Relaxed structures from a DFT study of Ti(CH3)2 adsorbed on Si-terminated TiSi(210) (axes b < c < a)

They can include metastable forms and reference structures, such as a clean host or a free molecule. Learned potentials proposed many of the starting structures, and made any amorphous part.

A slab (C2H6Si32Ti33), relaxed in rev-vdW-DF2 with the first 36 atoms held:
73
Lattice="10.9641 0 0 -4.5495 8.8918 0 0 0 25" pbc="T T F"
Si -0.157 1.901 6
Si 4.657 3.206 6
Si -2.432 6.347 6
Si 2.382 7.652 6
Ti 2.087 3.151 6.142
Ti 6.984 4.295 6.142
Ti -0.188 7.597 6.142
Ti 4.709 8.741 6.142
Ti 1.447 0.019 6.636
Ti 6.344 1.162 6.636
Ti -0.828 4.465 6.636
Ti 4.069 5.608 6.636
Si 3.774 1.107 6.778
Si 8.588 2.413 6.778
Si 1.499 5.553 6.778
Si 6.313 6.859 6.778
Si 8.401 0.67 8.426
Si 2.251 1.975 8.426
Si 6.126 5.116 8.426
Si -0.024 6.421 8.426
Ti -0.319 1.92 8.568
Ti 4.578 3.064 8.568
Ti -2.594 6.366 8.568
Ti 2.303 7.51 8.568
Ti 7.73 3.234 9.062
Ti 1.663 4.377 9.062
Ti 5.455 7.68 9.062
Ti -0.612 8.823 9.062
Si 6.182 1.181 9.204
Si -0.907 4.322 9.204
Si 3.907 5.627 9.204
Si -3.182 8.768 9.204
Si -0.155 0.744 10.852
Si 3.72 3.885 10.852
Si -2.43 5.19 10.852
Si 1.445 8.331 10.852
Ti 8.24 0.656 11.023
Ti 2.17 1.828 11.037
Ti 5.958 5.174 10.986
Ti -0.106 6.272 11.037
Ti 5.318 1.983 11.499
Ti -0.729 3.138 11.51
Ti 3.056 6.459 11.513
Ti -3.029 7.592 11.512
Si 7.669 3.08 11.605
Si 1.519 4.361 11.614
Si -0.764 8.793 11.623
Si 5.358 7.579 11.704
Si 6.1 3.923 13.156
Ti -0.201 0.665 13.365
Ti 3.562 3.957 13.374
Ti -2.566 5.067 13.375
Ti 1.299 8.399 13.366
Si 1.313 2.744 13.51
Si -0.982 7.174 13.514
Si 3.902 8.412 13.555
Ti 2.919 0.824 13.761
Ti 0.666 5.287 13.757
Ti 7.822 2.006 13.945
Ti 5.615 6.271 13.967
Si 5.198 1.918 14.235
Si -0.916 3.23 14.174
Si 2.92 6.333 14.178
Si -3.21 7.664 14.18
Ti 6.488 3.914 15.504
H 8.195 1.364 16.118
H 5.352 6.796 16.196
C 7.698 2.336 16.346
C 5.685 5.741 16.313
H 8.44 2.903 16.941
H 4.865 5.246 16.88
H 6.846 2.053 17.008
H 6.579 5.813 16.976

A slab (C2H6Si32Ti33), relaxed in rev-vdW-DF2 with the first 36 atoms held:
73
Lattice="10.9641 0 0 -4.5495 8.8918 0 0 0 25" pbc="T T F"
Si -0.157 1.901 6
Si 4.657 3.206 6
Si -2.432 6.347 6
Si 2.382 7.652 6
Ti 2.087 3.151 6.142
Ti 6.984 4.295 6.142
Ti -0.188 7.597 6.142
Ti 4.709 8.741 6.142
Ti 1.447 0.019 6.636
Ti 6.344 1.162 6.636
Ti -0.828 4.465 6.636
Ti 4.069 5.608 6.636
Si 3.774 1.107 6.778
Si 8.588 2.413 6.778
Si 1.499 5.553 6.778
Si 6.313 6.859 6.778
Si 8.401 0.67 8.426
Si 2.251 1.975 8.426
Si 6.126 5.116 8.426
Si -0.024 6.421 8.426
Ti -0.319 1.92 8.568
Ti 4.578 3.064 8.568
Ti -2.594 6.366 8.568
Ti 2.303 7.51 8.568
Ti 7.73 3.234 9.062
Ti 1.663 4.377 9.062
Ti 5.455 7.68 9.062
Ti -0.612 8.823 9.062
Si 6.182 1.181 9.204
Si -0.907 4.322 9.204
Si 3.907 5.627 9.204
Si -3.182 8.768 9.204
Si -0.155 0.744 10.852
Si 3.72 3.885 10.852
Si -2.43 5.19 10.852
Si 1.445 8.331 10.852
Ti 8.232 0.689 11.036
Ti 2.147 1.852 11.024
Ti 5.959 5.134 11.037
Ti -0.073 6.249 10.986
Ti 5.329 2.017 11.51
Ti -0.728 3.142 11.511
Ti 3.045 6.437 11.516
Ti -3.033 7.599 11.499
Si 7.636 3.126 11.614
Si 5.345 7.572 11.625
Si -0.77 8.864 11.606
Si 1.526 4.355 11.705
Si -1.003 7.099 13.157
Ti -0.185 0.589 13.364
Ti 3.631 3.899 13.364
Ti -2.464 5.022 13.373
Ti 1.269 8.294 13.376
Si 6.203 3.904 13.513
Si 3.903 8.344 13.513
Si 1.353 2.688 13.56
Ti 7.89 1.892 13.754
Ti 5.586 6.328 13.759
Ti 3.003 0.721 13.949
Ti 0.619 5.329 13.97
Si 5.293 1.815 14.174
Si -0.909 3.114 14.178
Si 2.996 6.254 14.183
Si -3.159 7.542 14.234
Ti -0.793 7.405 15.508
H 2.705 1.396 16.117
H 0.895 4.805 16.197
C 3.199 0.423 16.349
C 0.234 5.693 16.315
H 4.093 0.69 16.945
H -0.647 5.32 16.883
H 0.816 6.378 16.976
H -2.082 8.794 17.01

A slab (C2H6Si32Ti33, net moment 0.7 μB), relaxed in rev-vdW-DF2 with the first 36 atoms held:
73
Lattice="10.9641 0 0 -4.5495 8.8918 0 0 0 25" pbc="T T F"
Si -0.157 1.901 6
Si 4.657 3.206 6
Si -2.432 6.347 6
Si 2.382 7.652 6
Ti 2.087 3.151 6.142
Ti 6.984 4.295 6.142
Ti -0.188 7.597 6.142
Ti 4.709 8.741 6.142
Ti 1.447 0.019 6.636
Ti 6.344 1.162 6.636
Ti -0.828 4.465 6.636
Ti 4.069 5.608 6.636
Si 3.774 1.107 6.778
Si 8.588 2.413 6.778
Si 1.499 5.553 6.778
Si 6.313 6.859 6.778
Si 8.401 0.67 8.426
Si 2.251 1.975 8.426
Si 6.126 5.116 8.426
Si -0.024 6.421 8.426
Ti -0.319 1.92 8.568
Ti 4.578 3.064 8.568
Ti -2.594 6.366 8.568
Ti 2.303 7.51 8.568
Ti 7.73 3.234 9.062
Ti 1.663 4.377 9.062
Ti 5.455 7.68 9.062
Ti -0.612 8.823 9.062
Si 6.182 1.181 9.204
Si -0.907 4.322 9.204
Si 3.907 5.627 9.204
Si -3.182 8.768 9.204
Si -0.155 0.744 10.852
Si 3.72 3.885 10.852
Si -2.43 5.19 10.852
Si 1.445 8.331 10.852
Ti 8.226 0.694 11.028
Ti 2.171 1.826 11.041
Ti -0.101 6.264 11.028
Ti 5.958 5.133 11.058
Ti 5.326 2 11.53
Ti -0.737 3.146 11.506
Ti 3.055 6.453 11.541
Ti -3.025 7.587 11.505
Si 1.529 4.353 11.635
Si 5.362 7.578 11.622
Si -0.771 8.799 11.612
Si 7.633 3.121 11.675
Ti 1.286 8.332 13.27
Ti -0.205 0.639 13.351
Ti 3.598 3.941 13.379
Ti -2.487 5.08 13.357
Si 3.894 8.385 13.444
Si 1.339 2.724 13.523
Si -0.987 7.157 13.484
Si 6.189 3.921 13.551
Ti 2.958 0.807 13.787
Ti 0.683 5.292 13.782
Ti 5.595 6.363 13.78
Ti 7.901 1.92 13.952
Si 5.251 1.801 14.222
Si -0.88 3.224 14.162
Si -3.207 7.632 14.196
Si 2.972 6.345 14.284
Ti 2.098 8.789 15.656
H 8.19 2.58 16.093
C 7.846 1.545 16.322
H 8.694 1.061 16.842
H 0.008 7.427 16.846
H 7.017 1.692 17.05
C 0.804 8.113 17.174
H 4.889 0.057 17.724
H 1.467 7.567 17.877
